Relaxed structures from a DFT study of these cases:
- the reaction Hf* + NH3(g) → Hf(NH3)* at the added Hf atom (originally bonded to 6 F) on HfF4(100) with one added HfF4 unit
- the reaction Hf(NH3)* + 4 F* → HfF4(NH3)(g) at the added Hf atom (originally bonded to 6 F) on HfF4(100) with one added HfF4 unit
- the reaction Hf* + 4 F* → HfF4(g) at the added Hf atom (originally bonded to 6 F) on HfF4(100) with one added HfF4 unit
- the reaction Hf* + 4 F* + NH3(g) → HfF4(NH3)(g) at the added Hf atom (originally bonded to 6 F) on HfF4(100) with one added HfF4 unit
- the etch reaction HfF4(s) + NH3(g) → HfF4(NH3)(g) of bulk HfF4 (C2/c)
- the added Hf atom (originally bonded to 6 F) carrying 1 NH3 on HfF4(100) with one added HfF4 unit

They can include metastable forms and reference structures, such as a clean host or a free molecule. Learned potentials proposed many of the starting structures, and made any amorphous part.

A slab (F132H3Hf33N), relaxed in r2SCAN+rVV10 with the first 54 atoms held:
169
Lattice="12.5099 0 0 -3.1301 12.1119 0 0 0 35" pbc="T T F"
F 6.862 3.337 6
F -0.847 4.198 6.009
F -0.958 9.393 6
F 3.844 10.254 6.009
F 12.185 1.041 6.611
F 3.534 3.062 6.595
F 4.365 7.097 6.611
F 8.224 9.118 6.595
F 9.27 5.714 6.898
F 1.45 11.769 6.898
F 7.005 0.626 7.086
F -0.815 6.682 7.086
F 9.272 3.13 7.294
F 1.452 9.186 7.294
Hf 7.364 2.529 7.61
Hf 10.753 4.718 7.566
Hf -0.456 8.585 7.61
Hf 2.933 10.774 7.566
F 1.586 2.205 8.095
F 6.276 8.261 8.095
F 4.196 5.037 8.199
F 8.885 11.093 8.199
F 5.468 2.561 8.308
F 10.158 8.617 8.308
F 11.482 2.902 8.389
F 3.661 8.958 8.389
Hf -0.117 1.059 8.47
Hf 3.429 3.119 8.461
Hf 4.573 7.115 8.47
Hf 8.118 9.175 8.461
F 7.421 4.031 8.985
F -0.319 5.206 9.028
F -0.399 10.087 8.985
F 4.371 11.262 9.028
F 1.973 4.347 9.243
F 6.662 10.404 9.243
F 10.512 0.708 9.254
F 3.602 1.217 9.28
F 8.157 1.512 9.276
F 6.129 6.044 9.302
F 2.691 6.764 9.254
F 8.292 7.274 9.28
F 0.337 7.568 9.277
F -1.691 12.1 9.302
F 9.638 5.04 9.384
F 1.818 11.096 9.384
F 0.243 1.979 10.409
F 4.248 3.604 10.396
Hf 7.881 5.522 10.368
Hf 1.084 5.927 10.354
F 4.932 8.034 10.409
F 8.938 9.661 10.396
Hf 0.06 11.578 10.368
Hf 5.774 11.983 10.354
F 7.158 0.318 11.412
F 8.644 3.904 11.447
F 6.275 4.606 11.411
F 2.772 5.393 11.433
F -0.656 6.379 11.43
F 0.885 9.94 11.399
F 5.298 10.258 11.446
F -1.519 10.652 11.421
F 7.467 11.455 11.412
F 4.668 0.374 11.508
F 2.289 0.923 11.529
F 9.447 1.517 11.511
F 0.615 4.201 11.472
F 9.344 6.457 11.509
F 6.968 6.97 11.518
F 1.619 7.561 11.512
F 0 0.391 12.333
Hf 0.915 2.264 12.34
Hf 4.382 4.424 12.313
Hf 5.606 8.326 12.33
F 7.481 9.127 12.348
Hf 9.079 10.482 12.306
F 2.784 3.076 12.38
F 4.679 6.443 12.364
F 5.189 2.578 12.71
F 11.434 2.586 12.719
F 3.603 8.627 12.707
F 9.875 8.633 12.725
F 10.313 4.763 13.035
Hf 5.965 0.717 13.123
F 7.553 2.074 13.103
Hf 9.428 2.874 13.106
Hf 10.639 6.779 13.136
Hf 1.611 8.934 13.104
F 2.549 10.815 13.091
F -0.247 8.111 13.164
F 0.247 10.369 13.759
F 4.019 0.631 13.95
F 5.689 4.748 13.92
F -0.246 5.735 13.933
F 5.589 9.671 13.91
F -2.162 10.829 13.946
F 7.853 10.948 13.941
F 4.508 11.87 13.918
F 9.758 1.005 14.015
F 0.919 3.589 13.981
F 8.067 4.184 14.005
F 3.182 4.847 14.039
F 8.7 6.569 14.004
F 1.931 6.981 13.969
F 6.305 7.272 14.026
F 1.571 1.197 14.066
F 10.171 3.26 15.011
Hf 1.401 5.291 15.047
F 2.269 9.208 15.036
Hf -0.606 11.715 15.039
F 6.101 1.434 15.088
Hf 7.14 5.672 15.082
F -1.768 7.495 15.054
Hf 6.136 11.32 15.054
F -0.834 9.822 15.949
F 1.251 11.273 15.93
F 6.965 9.71 16.048
F 5.358 6.022 16.106
F 0.456 6.885 16.06
F 4.484 10.497 16.064
F 8.416 0.778 16.178
F 2.273 3.678 16.223
F 6.667 3.86 16.196
F -0.132 4.432 16.215
F 8.804 5.16 16.223
F 7.604 12.084 16.31
F 2.92 1.112 16.404
F 7.507 7.229 16.412
F -2.245 11.863 16.352
F 2.685 6.058 16.471
Hf 10.449 4.114 16.947
F 3.765 8.29 16.891
Hf 6.955 1.974 17.003
F 11.329 2.234 17.009
Hf 2.659 10.163 17.001
Hf -0.915 8.055 17.062
F 10.779 6.122 17.177
F 9.604 8.467 17.187
F 4.909 2.28 17.341
F 8.78 2.924 17.296
F 1.091 8.885 17.336
F 6.345 0.038 17.369
Hf 12.039 0.481 17.812
Hf 2.973 2.701 17.84
Hf 4.194 6.551 17.762
F 1.05 1.908 17.895
Hf 7.563 8.739 17.87
F 4.169 4.53 17.979
F 8.544 10.567 18.09
F 5.963 7.22 18.381
F 1.224 11.18 18.375
F -1.137 9.783 18.481
F 6.105 9.779 18.516
F 10.661 4.059 18.811
F -0.409 7.403 18.803
F 3.242 9.806 18.794
F 6.941 2.135 18.882
F 10.877 0.82 19.246
F 3.239 1.12 19.177
F 2.269 3.643 19.319
F 3.195 6.829 19.335
F -2.195 11.941 19.262
F 8.29 8.068 19.482
Hf -0.317 11.234 19.595
H 0.438 8.543 20.003
H 1.792 9.445 20.116
N 0.81 9.413 20.402
H 0.784 9.333 21.413
F -0.399 11.592 21.448

A slab (F132H3Hf33N), relaxed in r2SCAN+rVV10 with the first 54 atoms held:
169
Lattice="12.5099 0 0 -3.1301 12.1119 0 0 0 35" pbc="T T F"
F 6.862 3.337 6
F -0.847 4.198 6.009
F -0.958 9.393 6
F 3.844 10.254 6.009
F 12.185 1.041 6.611
F 3.534 3.062 6.595
F 4.365 7.097 6.611
F 8.224 9.118 6.595
F 9.27 5.714 6.898
F 1.45 11.769 6.898
F 7.005 0.626 7.086
F -0.815 6.682 7.086
F 9.272 3.13 7.294
F 1.452 9.186 7.294
Hf 7.364 2.529 7.61
Hf 10.753 4.718 7.566
Hf -0.456 8.585 7.61
Hf 2.933 10.774 7.566
F 1.586 2.205 8.095
F 6.276 8.261 8.095
F 4.196 5.037 8.199
F 8.885 11.093 8.199
F 5.468 2.561 8.308
F 10.158 8.617 8.308
F 11.482 2.902 8.389
F 3.661 8.958 8.389
Hf -0.117 1.059 8.47
Hf 3.429 3.119 8.461
Hf 4.573 7.115 8.47
Hf 8.118 9.175 8.461
F 7.421 4.031 8.985
F -0.319 5.206 9.028
F -0.399 10.087 8.985
F 4.371 11.262 9.028
F 1.973 4.347 9.243
F 6.662 10.404 9.243
F 10.512 0.708 9.254
F 3.602 1.217 9.28
F 8.157 1.512 9.276
F 6.129 6.044 9.302
F 2.691 6.764 9.254
F 8.292 7.274 9.28
F 0.337 7.568 9.277
F -1.691 12.1 9.302
F 9.638 5.04 9.384
F 1.818 11.096 9.384
F 0.243 1.979 10.409
F 4.248 3.604 10.396
Hf 7.881 5.522 10.368
Hf 1.084 5.927 10.354
F 4.932 8.034 10.409
F 8.938 9.661 10.396
Hf 0.06 11.578 10.368
Hf 5.774 11.983 10.354
F 7.154 0.304 11.408
F 6.278 4.61 11.405
F 2.777 5.399 11.422
F -0.666 6.382 11.413
F 0.874 9.951 11.419
F -1.53 10.657 11.422
F 7.466 11.453 11.419
F 4.673 0.378 11.499
F 2.29 0.925 11.523
F 9.444 1.505 11.529
F 8.647 3.917 11.474
F 0.605 4.208 11.457
F 9.355 6.461 11.486
F 6.975 6.981 11.518
F 1.604 7.56 11.522
F 5.301 10.258 11.451
F -0.003 0.392 12.342
Hf 0.914 2.27 12.327
Hf 4.389 4.43 12.309
Hf 5.601 8.332 12.339
Hf 9.069 10.486 12.323
F 2.782 3.086 12.369
F 4.686 6.45 12.361
F 7.474 9.137 12.373
F 5.189 2.583 12.706
F 11.427 2.575 12.712
F 3.595 8.634 12.708
F 9.867 8.629 12.732
Hf 5.97 0.719 13.111
F 7.554 2.075 13.072
Hf 9.434 2.861 13.138
F 10.312 4.752 13.05
Hf 10.636 6.764 13.098
Hf 1.604 8.939 13.121
F 2.533 10.82 13.108
F -0.258 8.108 13.17
F 0.224 10.35 13.805
F 4.017 0.646 13.929
F 0.892 3.61 13.937
F 5.717 4.757 13.914
F -0.243 5.743 13.912
F 5.566 9.676 13.937
F -2.158 10.828 13.939
F 4.5 11.874 13.935
F 1.586 1.229 14.039
F 3.192 4.882 13.998
F 8.686 6.552 13.957
F 1.933 6.99 13.974
F 6.308 7.282 14.029
F 7.833 10.95 13.991
F 9.738 1.004 14.077
F 8.09 4.145 14.07
F 10.216 3.234 15.045
Hf 1.406 5.286 15.025
F -1.791 7.444 15.035
Hf -0.613 11.764 15.031
F 6.126 1.477 15.057
Hf 7.159 5.686 15.09
F 2.226 9.201 15.055
Hf 6.1 11.311 15.116
F 1.244 11.308 15.887
F 2.318 3.632 16.016
F 5.353 6.056 16.097
F 0.457 6.839 16.06
F 6.874 9.682 16.106
F -0.896 9.927 16.076
F 4.385 10.524 16.113
F 8.355 0.767 16.226
F 6.72 3.943 16.231
F -0.125 4.406 16.217
F 8.931 5.214 16.203
F -2.336 11.978 16.197
F 2.899 1.134 16.403
F 7.527 7.207 16.415
F 2.696 6.002 16.485
F 7.53 12.046 16.464
Hf -0.963 8.065 16.943
Hf 6.906 2.01 16.979
Hf 10.475 4.096 16.993
F 3.64 8.32 17.017
F 9.559 8.561 16.97
F 11.327 2.198 17.137
F 4.886 2.409 17.1
Hf 2.535 10.192 17.062
F 8.752 2.936 17.301
F 1.026 8.814 17.317
F 6.195 0.109 17.402
F 10.911 6.14 17.375
Hf 2.956 2.813 17.745
Hf 12.15 0.423 17.849
Hf 4.191 6.557 17.777
Hf 7.614 8.727 17.883
F 1.107 1.879 17.956
F 4.273 4.536 18.043
F 8.652 10.53 18.143
F 5.953 7.294 18.336
F 0.934 11.092 18.312
F 6.256 9.806 18.676
F 1.964 4.085 18.753
F -1.062 8.442 18.783
F 3.199 10.006 18.848
F 6.791 2.156 18.877
F 10.572 4.044 18.863
F -1.78 11.731 18.945
F 3.461 1.522 19.196
F 3.312 6.784 19.416
F 8.406 7.854 19.352
F 11.287 0.766 19.481
Hf -0.035 11.639 20.038
H 5.666 0.736 20.197
H 2.705 11.227 20.298
N 2.137 12.012 20.626
F 0.052 9.97 20.886
F 2.529 0.552 21.525
H 2.266 12.097 21.629

A slab (F132H3Hf33N), relaxed in r2SCAN+rVV10 with the first 54 atoms held:
169
Lattice="12.5099 0 0 -3.1301 12.1119 0 0 0 35" pbc="T T F"
F 6.862 3.337 6
F -0.847 4.198 6.009
F -0.958 9.393 6
F 3.844 10.254 6.009
F 12.185 1.041 6.611
F 3.534 3.062 6.595
F 4.365 7.097 6.611
F 8.224 9.118 6.595
F 9.27 5.714 6.898
F 1.45 11.769 6.898
F 7.005 0.626 7.086
F -0.815 6.682 7.086
F 9.272 3.13 7.294
F 1.452 9.186 7.294
Hf 7.364 2.529 7.61
Hf 10.753 4.718 7.566
Hf -0.456 8.585 7.61
Hf 2.933 10.774 7.566
F 1.586 2.205 8.095
F 6.276 8.261 8.095
F 4.196 5.037 8.199
F 8.885 11.093 8.199
F 5.468 2.561 8.308
F 10.158 8.617 8.308
F 11.482 2.902 8.389
F 3.661 8.958 8.389
Hf -0.117 1.059 8.47
Hf 3.429 3.119 8.461
Hf 4.573 7.115 8.47
Hf 8.118 9.175 8.461
F 7.421 4.031 8.985
F -0.319 5.206 9.028
F -0.399 10.087 8.985
F 4.371 11.262 9.028
F 1.973 4.347 9.243
F 6.662 10.404 9.243
F 10.512 0.708 9.254
F 3.602 1.217 9.28
F 8.157 1.512 9.276
F 6.129 6.044 9.302
F 2.691 6.764 9.254
F 8.292 7.274 9.28
F 0.337 7.568 9.277
F -1.691 12.1 9.302
F 9.638 5.04 9.384
F 1.818 11.096 9.384
F 0.243 1.979 10.409
F 4.248 3.604 10.396
Hf 7.881 5.522 10.368
Hf 1.084 5.927 10.354
F 4.932 8.034 10.409
F 8.938 9.661 10.396
Hf 0.06 11.578 10.368
Hf 5.774 11.983 10.354
F 7.157 0.328 11.401
F 6.286 4.589 11.414
F 2.773 5.389 11.428
F -0.67 6.41 11.402
F 0.875 9.917 11.373
F -1.523 10.656 11.427
F 7.461 11.447 11.412
F 4.646 0.383 11.529
F 2.282 0.928 11.51
F 9.454 1.513 11.515
F 8.672 3.914 11.451
F 0.605 4.207 11.472
F 9.349 6.451 11.503
F 6.968 6.964 11.525
F 1.608 7.543 11.545
F 5.291 10.259 11.451
F -0.015 0.394 12.325
Hf 0.916 2.261 12.337
Hf 4.386 4.42 12.308
F 4.687 6.434 12.344
Hf 5.601 8.326 12.334
F 7.475 9.123 12.348
Hf 9.073 10.484 12.309
F 2.785 3.077 12.371
F 5.177 2.571 12.735
F 11.433 2.589 12.736
F 3.605 8.607 12.729
F 9.868 8.635 12.745
F 2.592 10.809 12.987
Hf 5.979 0.714 13.121
F 7.554 2.076 13.081
Hf 9.427 2.872 13.112
F 10.323 4.768 13.092
Hf 10.646 6.778 13.117
Hf 1.61 8.961 13.103
F -0.26 8.15 13.203
F 0.271 10.451 13.697
F -0.154 5.755 13.803
F 5.679 4.752 13.926
F 5.585 9.675 13.923
F 7.838 10.941 13.943
F 4.5 11.868 13.938
F 9.737 0.993 14.027
F 1.611 1.163 14.014
F 0.936 3.563 13.985
F 8.056 4.192 13.98
F 3.168 4.869 14.02
F 8.662 6.585 13.959
F 1.952 7.07 14.044
F 6.27 7.276 14.042
F -2.187 10.845 13.951
F 4.119 0.579 14.061
F 10.104 3.222 15.035
Hf 1.396 5.302 15.02
F 2.238 9.395 15.024
F 6.168 1.447 15.094
Hf 7.152 5.678 15.07
F -1.79 7.326 15.065
Hf 6.128 11.317 15.072
Hf -0.61 11.692 15.053
F -0.855 9.659 15.716
F -0.219 4.43 16.097
F 5.393 5.983 16.139
F 0.426 6.817 16.073
F 6.966 9.701 16.064
F 4.479 10.526 16.095
F 2.877 1.263 16.24
F 6.716 3.851 16.19
F 8.838 5.187 16.198
F 8.435 0.754 16.253
F 2.178 3.752 16.276
F 1.004 11.237 16.267
F 7.645 12.063 16.298
F 2.693 6.083 16.428
F 7.515 7.228 16.418
F -2.174 11.828 16.412
F 3.771 8.262 16.712
Hf 6.961 1.966 17.013
F 11.316 2.224 16.99
Hf 10.442 4.117 16.952
Hf -0.909 8.059 17.024
Hf 2.664 10.125 17.07
F 9.606 8.461 17.157
F 4.919 2.332 17.287
F 8.772 2.943 17.343
F 10.803 6.111 17.285
F 1.138 8.777 17.281
F 6.223 0.036 17.379
Hf 4.185 6.599 17.717
Hf 12.052 0.499 17.81
Hf 2.991 2.697 17.791
F 1.04 1.942 17.884
Hf 7.586 8.764 17.862
F 4.091 4.568 17.954
F -1.029 9.962 18.126
F 8.644 10.572 18.082
F 5.949 7.335 18.36
F 6.236 9.896 18.561
F 3.55 9.683 18.679
F 10.726 4.007 18.81
F 1.367 10.752 18.815
F 3.275 0.922 18.86
F 6.91 2.111 18.892
F -0.562 7.62 18.871
F 10.869 0.791 19.235
F 3.177 6.822 19.285
F -2.205 12.031 19.345
F 2.48 3.363 19.484
F 8.385 8.191 19.506
Hf -0.379 11.188 19.601
H -1.077 8.617 20.441
H 10.03 9.402 20.369
N -1.514 9.511 20.684
F 0.201 11.51 21.369
H -1.528 9.6 21.695

A slab (F132H3Hf33N), relaxed in r2SCAN+rVV10 with the first 54 atoms held:
169
Lattice="12.5099 0 0 -3.1301 12.1119 0 0 0 35" pbc="T T F"
F 6.862 3.337 6
F -0.847 4.198 6.009
F -0.958 9.393 6
F 3.844 10.254 6.009
F 12.185 1.041 6.611
F 3.534 3.062 6.595
F 4.365 7.097 6.611
F 8.224 9.118 6.595
F 9.27 5.714 6.898
F 1.45 11.769 6.898
F 7.005 0.626 7.086
F -0.815 6.682 7.086
F 9.272 3.13 7.294
F 1.452 9.186 7.294
Hf 7.364 2.529 7.61
Hf 10.753 4.718 7.566
Hf -0.456 8.585 7.61
Hf 2.933 10.774 7.566
F 1.586 2.205 8.095
F 6.276 8.261 8.095
F 4.196 5.037 8.199
F 8.885 11.093 8.199
F 5.468 2.561 8.308
F 10.158 8.617 8.308
F 11.482 2.902 8.389
F 3.661 8.958 8.389
Hf -0.117 1.059 8.47
Hf 3.429 3.119 8.461
Hf 4.573 7.115 8.47
Hf 8.118 9.175 8.461
F 7.421 4.031 8.985
F -0.319 5.206 9.028
F -0.399 10.087 8.985
F 4.371 11.262 9.028
F 1.973 4.347 9.243
F 6.662 10.404 9.243
F 10.512 0.708 9.254
F 3.602 1.217 9.28
F 8.157 1.512 9.276
F 6.129 6.044 9.302
F 2.691 6.764 9.254
F 8.292 7.274 9.28
F 0.337 7.568 9.277
F -1.691 12.1 9.302
F 9.638 5.04 9.384
F 1.818 11.096 9.384
F 0.243 1.979 10.409
F 4.248 3.604 10.396
Hf 7.881 5.522 10.368
Hf 1.084 5.927 10.354
F 4.932 8.034 10.409
F 8.938 9.661 10.396
Hf 0.06 11.578 10.368
Hf 5.774 11.983 10.354
F 7.176 0.328 11.427
F 6.288 4.593 11.42
F 2.771 5.391 11.432
F -0.666 6.379 11.407
F 0.847 9.933 11.407
F 5.284 10.254 11.446
F -1.524 10.653 11.411
F 7.445 11.442 11.423
F 4.666 0.395 11.495
F 2.287 0.931 11.51
F 9.454 1.522 11.51
F 8.678 3.911 11.454
F 0.611 4.203 11.474
F 9.348 6.428 11.529
F 6.974 6.97 11.521
F 1.629 7.557 11.523
F -0.02 0.388 12.292
Hf 0.913 2.267 12.335
Hf 4.387 4.42 12.318
F 4.695 6.434 12.341
Hf 5.609 8.327 12.331
F 7.475 9.128 12.347
Hf 9.072 10.48 12.299
F 2.793 3.076 12.384
F 5.192 2.573 12.736
F 3.615 8.597 12.726
F 9.861 8.624 12.729
F 11.437 2.585 12.765
F 2.571 10.798 12.949
Hf 5.969 0.702 13.123
F 7.562 2.053 13.137
Hf 9.421 2.867 13.123
F 10.333 4.761 13.141
Hf 10.657 6.778 13.139
F -0.26 8.141 13.113
Hf 1.622 8.941 13.085
F -0.139 5.763 13.837
F 8.037 4.23 13.938
F 5.657 4.767 13.948
F 5.594 9.682 13.922
F 0.326 10.316 13.888
F -2.135 10.823 13.891
F 4.056 0.534 13.962
F 9.734 0.939 13.989
F 1.56 1.162 13.984
F 0.967 3.57 14.004
F 3.158 4.901 14.025
F 8.705 6.61 14.02
F 6.288 7.28 14.039
F 7.882 10.927 13.969
F 4.441 11.826 14.019
F 1.913 7.113 14.078
F 2.465 9.41 15.006
Hf -0.666 11.712 15.046
F 6.096 1.43 15.087
F 10.034 3.155 15.06
Hf 1.405 5.292 15.073
Hf 7.151 5.689 15.086
F -1.708 7.441 15.064
Hf 6.159 11.306 15.095
F -0.982 9.818 15.913
F 2.84 1.317 16.129
F -0.252 4.375 16.068
F 6.99 9.678 16.059
F 8.412 0.773 16.208
F 6.708 3.867 16.166
F 8.826 5.149 16.184
F 5.387 6.03 16.179
F 0.43 6.722 16.152
F 4.541 10.455 16.193
F 1.069 11.314 16.172
F -2.281 11.945 16.298
F 2.196 3.864 16.414
F 2.807 6.275 16.362
F 7.537 7.222 16.447
F 7.592 12.056 16.379
Hf 2.601 10.203 16.92
Hf 6.956 1.989 16.986
Hf 10.438 4.094 16.976
F 1.094 8.835 17.003
F 11.306 2.209 17.061
Hf -0.901 8.051 17.083
F 4.918 2.347 17.184
F 10.75 6.111 17.245
F 6.275 0.031 17.35
F 9.626 8.457 17.275
F 8.751 2.942 17.38
F 3.63 8.498 17.517
Hf 3.015 2.564 17.835
Hf 4.172 6.521 17.825
Hf 12.09 0.47 17.889
F 1.045 2 17.913
Hf 7.576 8.736 17.908
F 4.057 4.524 18.024
F 8.556 10.552 18.138
F 5.934 7.228 18.396
F -0.856 9.74 18.404
F 3.387 0.666 18.546
F 6.097 9.776 18.533
F -0.221 7.343 18.741
F 1.793 10.493 18.725
F 10.71 4.051 18.832
F 6.839 2.108 18.858
F -2.037 11.945 19.099
F 10.949 0.819 19.334
F 3.227 6.653 19.452
F 8.241 8.01 19.516
F 2.757 3.013 19.644
Hf -0.179 11.099 19.845
H 0.469 8.346 20.134
N 0.636 9.157 20.733
H 1.633 9.212 20.915
F 1.092 11.972 20.943
F -1.382 10.834 21.279
H 0.17 8.99 21.62
